Relaxed structures from a DFT study of interstitial Al in Al3Li (Pm-3m)

They can include metastable forms and reference structures, such as a clean host or a free molecule. Learned potentials proposed many of the starting structures, and made any amorphous part.

A periodic cell (81 Al and 27 Li atoms), relaxed in r2SCAN:
108
Lattice="12.0029 0 0 0 12.0029 0 0 0 12.0029" pbc="T T T"
Li 0 0 0
Li 4.001 0 0
Li 8.002 0 0
Al 2.001 2.001 0
Al 6.002 2.001 0
Al 10.002 2.001 0
Li 0 4.001 0
Li 4.001 4.001 0
Li 8.002 4.001 0
Al 2.001 6.002 0
Al 6.002 6.002 0
Al 10.002 6.002 0
Li 0 8.002 0
Li 4.001 8.002 0
Li 8.002 8.002 0
Al 2.001 10.002 0
Al 6.002 10.002 0
Al 10.002 10.002 0
Al 2.001 0 2.001
Al 6.002 0 2.001
Al 10.002 0 2.001
Al 0 2.001 2.001
Al 4.001 2.001 2.001
Al 8.002 2.001 2.001
Al 2.001 4.001 2.001
Al 6.002 4.001 2.001
Al 10.002 4.001 2.001
Al 0 6.002 2.001
Al 4.001 6.002 2.001
Al 8.002 6.002 2.001
Al 2.001 8.002 2.001
Al 6.002 8.002 2.001
Al 10.002 8.002 2.001
Al 0 10.002 2.001
Al 4.001 10.002 2.001
Al 8.002 10.002 2.001
Li 0 0 4.001
Li 4.001 0 4.001
Li 8.002 0 4.001
Al 2.001 2.001 4.001
Al 6.002 2.001 4.001
Al 10.002 2.001 4.001
Li 0 4.001 4.001
Li 4.001 4.001 4.001
Li 8.002 4.001 4.001
Al 2.001 6.002 4.001
Al 6.002 6.002 4.001
Al 10.002 6.002 4.001
Li 0 8.002 4.001
Li 4.001 8.002 4.001
Li 8.002 8.002 4.001
Al 2.001 10.002 4.001
Al 6.002 10.002 4.001
Al 10.002 10.002 4.001
Al 2.001 0 6.002
Al 6.002 0 6.002
Al 10.002 0 6.002
Al 0 2.001 6.002
Al 4.001 2.001 6.002
Al 8.002 2.001 6.002
Al 2.001 4.001 6.002
Al 6.002 4.001 6.002
Al 10.002 4.001 6.002
Al 0 6.002 6.002
Al 4.001 6.002 6.002
Al 8.002 6.002 6.002
Al 2.001 8.002 6.002
Al 6.002 8.002 6.002
Al 10.002 8.002 6.002
Al 0 10.002 6.002
Al 4.001 10.002 6.002
Al 8.002 10.002 6.002
Li 0 0 8.002
Li 4.001 0 8.002
Li 8.002 0 8.002
Al 2.001 2.001 8.002
Al 6.002 2.001 8.002
Al 10.002 2.001 8.002
Li 0 4.001 8.002
Li 4.001 4.001 8.002
Li 8.002 4.001 8.002
Al 2.001 6.002 8.002
Al 6.002 6.002 8.002
Al 10.002 6.002 8.002
Li 0 8.002 8.002
Li 4.001 8.002 8.002
Li 8.002 8.002 8.002
Al 2.001 10.002 8.002
Al 6.002 10.002 8.002
Al 10.002 10.002 8.002
Al 2.001 0 10.002
Al 6.002 0 10.002
Al 10.002 0 10.002
Al 0 2.001 10.002
Al 4.001 2.001 10.002
Al 8.002 2.001 10.002
Al 2.001 4.001 10.002
Al 6.002 4.001 10.002
Al 10.002 4.001 10.002
Al 0 6.002 10.002
Al 4.001 6.002 10.002
Al 8.002 6.002 10.002
Al 2.001 8.002 10.002
Al 6.002 8.002 10.002
Al 10.002 8.002 10.002
Al 0 10.002 10.002
Al 4.001 10.002 10.002
Al 8.002 10.002 10.002

A periodic cell (82 Al and 27 Li atoms), relaxed in r2SCAN:
109
Lattice="12.0029 0 0 0 12.0029 0 0 0 12.0029" pbc="T T T"
Al 6.002 2.012 0.001
Al 2.012 6.001 0.001
Al 6.002 6.002 0.001
Al 9.991 6.002 0.001
Al 6.002 9.991 0.001
Al 0 0 0.077
Al 2.204 0 1.881
Al 9.799 0 1.88
Al 0 2.204 1.881
Al 0 9.799 1.881
Al 6.002 0 1.999
Al 4.017 2.026 2.006
Al 7.986 2.026 2.006
Al 2.026 4.017 2.006
Al 6.002 4.01 2.01
Al 9.977 4.017 2.006
Al 0 6.001 1.999
Al 4.01 6.002 2.01
Al 7.993 6.002 2.01
Al 2.026 7.986 2.006
Al 6.002 7.993 2.01
Al 9.977 7.986 2.006
Al 4.017 9.977 2.006
Al 7.986 9.977 2.006
Li -0.001 0 2.873
Li 4.024 0 4.01
Li 7.98 0 4.01
Al 1.925 1.925 3.991
Al 10.078 1.925 3.99
Al 6.002 2.006 4.006
Li 0 4.023 4.01
Li 3.991 3.991 4.006
Li 8.012 3.991 4.006
Al 2.006 6.002 4.006
Al 6.002 6.001 4.008
Al 9.997 6.001 4.006
Li 0 7.979 4.01
Li 3.991 8.012 4.006
Li 8.012 8.012 4.006
Al 6.002 9.997 4.006
Al 1.925 10.078 3.991
Al 10.078 10.078 3.991
Li 0.001 0 4.886
Al 6.002 0 6.004
Al 4.005 2.011 5.996
Al 7.998 2.011 5.996
Al 2.011 4.005 5.996
Al 6.002 4.007 5.992
Al 9.992 4.005 5.996
Al 0 6.001 6.003
Al 4.007 6.001 5.992
Al 7.996 6.001 5.992
Al 2.011 7.997 5.996
Al 6.002 7.996 5.992
Al 9.992 7.998 5.996
Al 4.005 9.992 5.996
Al 7.998 9.992 5.996
Al 2.13 0 6.109
Al 9.874 0 6.108
Al 0 2.13 6.108
Al 0 9.873 6.108
Li 0 0 7.961
Li 4.038 0 8.031
Li 7.965 0 8.031
Al 2.026 2.026 8.034
Al 6.002 2.011 7.989
Al 9.977 2.026 8.035
Li 0 4.038 8.031
Li 4.013 4.013 7.997
Li 7.99 4.013 7.997
Al 2.012 6.002 7.989
Al 6.002 6.001 7.987
Al 9.992 6.002 7.989
Li 0 7.965 8.031
Li 4.014 7.989 7.997
Li 7.99 7.989 7.997
Al 2.027 9.976 8.035
Al 6.002 9.991 7.989
Al 9.977 9.976 8.034
Al 2.001 0 10.017
Al 6.002 0 9.992
Al 10.002 0 10.017
Al 0 2.001 10.017
Al 4.013 2.011 9.996
Al 7.991 2.011 9.996
Al 2.011 4.013 9.996
Al 6.002 4.006 9.995
Al 9.992 4.013 9.996
Al 0 6.002 9.992
Al 4.006 6.001 9.995
Al 7.997 6.002 9.995
Al 2.011 7.99 9.996
Al 6.002 7.997 9.995
Al 9.992 7.99 9.996
Al 0 10.002 10.017
Al 4.013 9.992 9.996
Al 7.991 9.992 9.996
Li 4.066 0 11.954
Li 7.938 0 11.954
Al 2.033 2.034 11.973
Al 9.97 2.034 11.972
Li 4.018 4.018 11.995
Li 7.985 4.018 11.995
Li 0 4.065 11.954
Li 0 7.937 11.954
Li 4.018 7.985 11.995
Li 7.985 7.985 11.995
Al 2.034 9.97 11.973
Al 9.97 9.97 11.972

A periodic cell (82 Al and 27 Li atoms), relaxed in r2SCAN:
109
Lattice="12.0029 0 0 0 12.0029 0 0 0 12.0029" pbc="T T T"
Li 0.023 0.016 0.023
Li 3.983 0.016 0.024
Li 0.023 3.975 0.023
Li 3.983 3.975 0.023
Al 2.003 1.995 2.004
Al 4.514 1.996 2.003
Al 8.005 1.996 2.003
Al 11.496 1.995 2.003
Al 6.088 4.088 2.003
Al 9.921 4.087 2.003
Al 2.003 4.506 2.003
Al 8.005 6.036 2.003
Al 4.095 6.08 2.003
Al 11.914 6.08 2.003
Al 2.003 7.997 2.003
Al 6.044 7.997 2.003
Al 9.966 7.997 2.003
Al 4.095 9.914 2.003
Al 11.914 9.914 2.003
Al 8.005 9.958 2.003
Al 2.003 11.488 2.003
Al 6.088 11.906 2.003
Al 9.921 11.906 2.003
Li 0.024 0.016 3.983
Li 3.982 0.016 3.982
Li 0.024 3.975 3.982
Li 3.983 3.975 3.983
Li 8.005 4.029 4.037
Al 6.014 6.006 4.017
Al 9.995 6.006 4.017
Li 4.037 7.997 4.037
Li 8.005 7.997 4.024
Li 11.973 7.997 4.037
Al 6.014 9.988 4.017
Al 9.995 9.988 4.017
Li 8.005 11.965 4.037
Al 6.088 1.996 4.095
Al 9.921 1.995 4.095
Al 2.003 6.08 4.095
Al 2.003 9.914 4.095
Al 2.003 1.996 4.514
Al 8.005 1.995 6.044
Al 6.014 4.01 6.014
Al 9.995 4.009 6.014
Al 4.017 6.006 6.014
Al 8.005 6.001 6.009
Al 11.992 6.006 6.014
Al 2.003 7.997 6.043
Al 6.009 7.997 6.009
Al 10 7.997 6.009
Al 4.017 9.988 6.014
Al 8.005 9.992 6.009
Al 11.992 9.988 6.014
Al 6.014 11.984 6.014
Al 9.995 11.984 6.014
Al 4.095 1.996 6.088
Al 11.914 1.995 6.088
Al 2.003 4.088 6.088
Al 2.003 11.906 6.088
Al 2.003 1.996 8.005
Al 6.044 1.996 8.005
Al 9.966 1.995 8.005
Li 4.037 4.029 8.005
Li 8.005 4.017 8.005
Li 11.973 4.029 8.005
Al 2.003 6.036 8.005
Al 6.009 6.002 8.005
Al 10 6.001 8.005
Li 4.024 7.997 8.005
Li 8.005 7.997 8.005
Li 11.985 7.997 8.005
Al 2.003 9.958 8.005
Al 6.009 9.992 8.005
Al 10 9.992 8.005
Li 4.037 11.965 8.005
Li 8.005 11.977 8.005
Li 11.973 11.965 8.005
Al 4.095 1.996 9.921
Al 11.914 1.995 9.921
Al 2.003 4.087 9.921
Al 2.003 11.907 9.921
Al 8.005 1.996 9.966
Al 6.014 4.01 9.995
Al 9.996 4.01 9.995
Al 4.017 6.006 9.995
Al 8.005 6.002 10
Al 11.992 6.006 9.995
Al 2.003 7.997 9.966
Al 6.009 7.997 10
Al 10 7.997 10
Al 4.017 9.988 9.995
Al 8.005 9.992 10
Al 11.992 9.988 9.995
Al 6.014 11.984 9.995
Al 9.995 11.984 9.995
Al 2.003 1.996 11.496
Al 6.088 1.996 11.914
Al 9.921 1.996 11.914
Al 2.003 6.08 11.914
Al 2.003 9.914 11.914
Li 8.005 4.029 11.973
Al 6.014 6.006 11.992
Al 9.995 6.006 11.992
Li 4.037 7.997 11.973
Li 8.005 7.997 11.985
Li 11.973 7.997 11.973
Al 6.014 9.988 11.992
Al 9.995 9.988 11.992
Li 8.005 11.965 11.973

A periodic cell (82 Al and 27 Li atoms), relaxed in r2SCAN:
109
Lattice="12.0029 0 0 0 12.0029 0 0 0 12.0029" pbc="T T T"
Li 0.109 0.109 0.001
Li 3.893 0.108 0.001
Li 0.11 3.892 0.001
Li 3.892 3.892 0.001
Al 6 5.999 -0.001
Al 10.006 5.999 -0.001
Li 8.003 8.002 -0.001
Al 6 10.005 -0.001
Al 10.006 10.005 -0.001
Al 2.002 2 1.251
Al 8.003 2 2.015
Al 6.047 4.051 2.002
Al 9.959 4.051 2.002
Al 4.052 6.046 2.002
Al 8.003 6.021 1.992
Al 11.954 6.046 2.002
Al 2.001 8.002 2.015
Al 6.022 8.002 1.992
Al 9.983 8.002 1.992
Al 4.052 9.957 2.002
Al 8.003 9.982 1.992
Al 11.954 9.957 2.002
Al 6.047 11.953 2.002
Al 9.959 11.953 2.002
Al 4.344 2.001 2.141
Al 11.663 2.001 2.142
Al 2.001 4.343 2.141
Al 2.001 11.661 2.142
Al 2.001 2 4.039
Li 4.042 4.041 4.04
Li 8.003 4.033 4.013
Li 11.964 4.042 4.04
Al 6.015 6.014 4.001
Al 9.99 6.015 4.001
Li 4.034 8.002 4.013
Li 8.002 8.002 4.003
Li 11.971 8.002 4.013
Al 6.015 9.989 4.001
Al 9.99 9.989 4
Li 4.043 11.963 4.04
Li 8.003 11.97 4.013
Li 11.963 11.962 4.039
Al 6.079 2.001 4.082
Al 9.927 2 4.082
Al 2.001 6.077 4.082
Al 2.001 9.926 4.082
Al 4.009 2 6.002
Al 8.003 2 6.003
Al 11.997 2 6.001
Al 2.001 4.008 6.002
Al 6.016 4.015 6.001
Al 9.989 4.015 6.001
Al 4.016 6.015 6.001
Al 8.002 6.009 6.001
Al 11.989 6.015 6.001
Al 2.001 8.002 6.003
Al 6.01 8.002 6.001
Al 9.995 8.002 6.001
Al 4.016 9.989 6.002
Al 8.002 9.994 6.001
Al 11.99 9.988 6.001
Al 2.001 11.996 6.002
Al 6.016 11.989 6.002
Al 9.989 11.989 6.001
Al 6.077 2 7.923
Al 9.929 2.001 7.923
Al 2.001 6.076 7.923
Al 2.002 9.928 7.923
Al 2.001 2 7.973
Li 4.042 4.04 7.962
Li 8.003 4.033 7.99
Li 11.964 4.042 7.961
Al 6.014 6.014 8.002
Al 9.991 6.014 8.002
Li 4.034 8.002 7.99
Li 8.002 8.002 8
Li 11.972 8.002 7.99
Al 6.015 9.99 8.002
Al 9.991 9.99 8.002
Li 4.042 11.963 7.962
Li 8.003 11.971 7.99
Li 11.963 11.963 7.962
Al 4.332 2.001 9.859
Al 11.676 2.001 9.858
Al 2 4.329 9.858
Al 2.001 11.674 9.858
Al 8.003 2 9.986
Al 6.045 4.048 10
Al 9.961 4.048 10
Al 4.048 6.043 10
Al 8.003 6.02 10.009
Al 11.957 6.044 10
Al 2.001 8.002 9.986
Al 6.021 8.002 10.009
Al 9.985 8.002 10.009
Al 4.049 9.96 10
Al 8.003 9.984 10.009
Al 11.957 9.96 10
Al 6.045 11.955 10
Al 9.962 11.956 10
Al 2.003 2 10.787
Al 6.066 2 12
Al 9.942 2.001 12
Li 8.004 4.022 12.001
Al 2.001 6.063 12
Li 4.023 8.002 12.001
Li 11.982 8.002 12.001
Al 2.001 9.94 12
Li 8.004 11.982 12.001

A periodic cell (82 Al and 27 Li atoms), relaxed in r2SCAN:
109
Lattice="12.0029 0 0 0 12.0029 0 0 0 12.0029" pbc="T T T"
Al 0.016 0.017 0.016
Li 3.995 0.022 0.022
Li 0.021 3.996 0.021
Li 3.982 3.982 0.023
Li 2 1.998 1.997
Al 4.304 2.007 2.006
Al 8.003 2.004 2.004
Al 11.703 1.997 1.998
Al 6.049 4.046 2.004
Al 9.952 4.045 2.003
Al 2.006 4.303 2.006
Al 4.046 6.049 2.004
Al 8.001 6.021 2.003
Al 11.962 6.05 2.001
Al 2.004 8.003 2.004
Al 6.021 8.001 2.003
Al 9.981 7.998 2.006
Al 4.044 9.953 2.003
Al 7.998 9.981 2.006
Al 11.958 9.954 2.001
Al 1.996 11.702 1.998
Al 6.05 11.962 2.001
Al 9.954 11.958 2.001
Li 0.021 0.021 3.996
Li 3.982 0.023 3.982
Al 6.049 2.004 4.046
Al 9.952 2.003 4.045
Li 0.022 3.982 3.982
Li 3.985 3.985 3.985
Li 8.001 4.019 4.019
Al 2.003 6.049 4.046
Al 6.005 6.006 4.012
Al 9.998 6.004 4.009
Li 4.019 8.001 4.019
Li 8 8 4.015
Li 11.988 7.999 4.021
Al 2.003 9.952 4.045
Al 6.004 9.998 4.009
Al 9.997 9.997 4.008
Li 7.998 11.988 4.021
Al 2.006 2.006 4.302
Al 4.045 2.004 6.049
Al 8.001 2.003 6.021
Al 2.003 4.046 6.049
Al 6.006 4.012 6.006
Al 9.998 4.009 6.004
Al 4.012 6.006 6.006
Al 8 6.003 6.003
Al 11.999 6.005 6.005
Al 2.003 8.001 6.021
Al 6.003 8 6.003
Al 10.001 8.001 6.002
Al 4.009 9.998 6.004
Al 8.001 10.001 6.002
Al 11.998 10.001 6.005
Al 6.005 11.999 6.005
Al 10 11.998 6.005
Al 11.962 2.001 6.05
Al 2.001 11.962 6.05
Al 2.004 2.004 8.003
Al 6.021 2.003 8.001
Al 9.981 2.006 7.998
Li 4.019 4.019 8
Li 7.999 4.015 8
Li 11.988 4.021 7.998
Al 2.003 6.021 8
Al 6.003 6.003 8
Al 10.001 6.002 8.001
Li 4.015 8 8
Li 8 8 8
Li 11.995 7.999 7.999
Al 2.006 9.981 7.998
Al 6.002 10.001 8.001
Al 10 10 8
Li 4.021 11.989 7.998
Li 7.999 11.996 7.999
Li 11.989 11.989 7.996
Al 4.045 2.003 9.952
Al 7.998 2.006 9.981
Al 11.958 2.001 9.953
Al 2.003 4.045 9.952
Al 6.004 4.009 9.998
Al 9.997 4.008 9.997
Al 4.009 6.004 9.998
Al 8.001 6.002 10.001
Al 11.998 6.005 10.001
Al 2.006 7.998 9.981
Al 6.002 8.001 10.001
Al 10 8 10
Al 4.008 9.997 9.997
Al 8 10 10
Al 12 10 10
Al 2.001 11.958 9.953
Al 6.005 11.998 10.001
Al 10 12.001 10
Al 1.997 1.998 11.701
Al 6.05 2.001 11.962
Al 9.954 2.001 11.958
Li 7.999 4.022 11.988
Al 6.005 6.005 11.999
Al 10.001 6.005 11.998
Al 2.001 6.05 11.962
Li 4.021 7.999 11.988
Li 7.999 8 11.996
Li 11.989 7.996 11.989
Al 2.001 9.954 11.958
Al 6.005 10.001 11.998
Al 10 10 12
Li 7.996 11.989 11.989
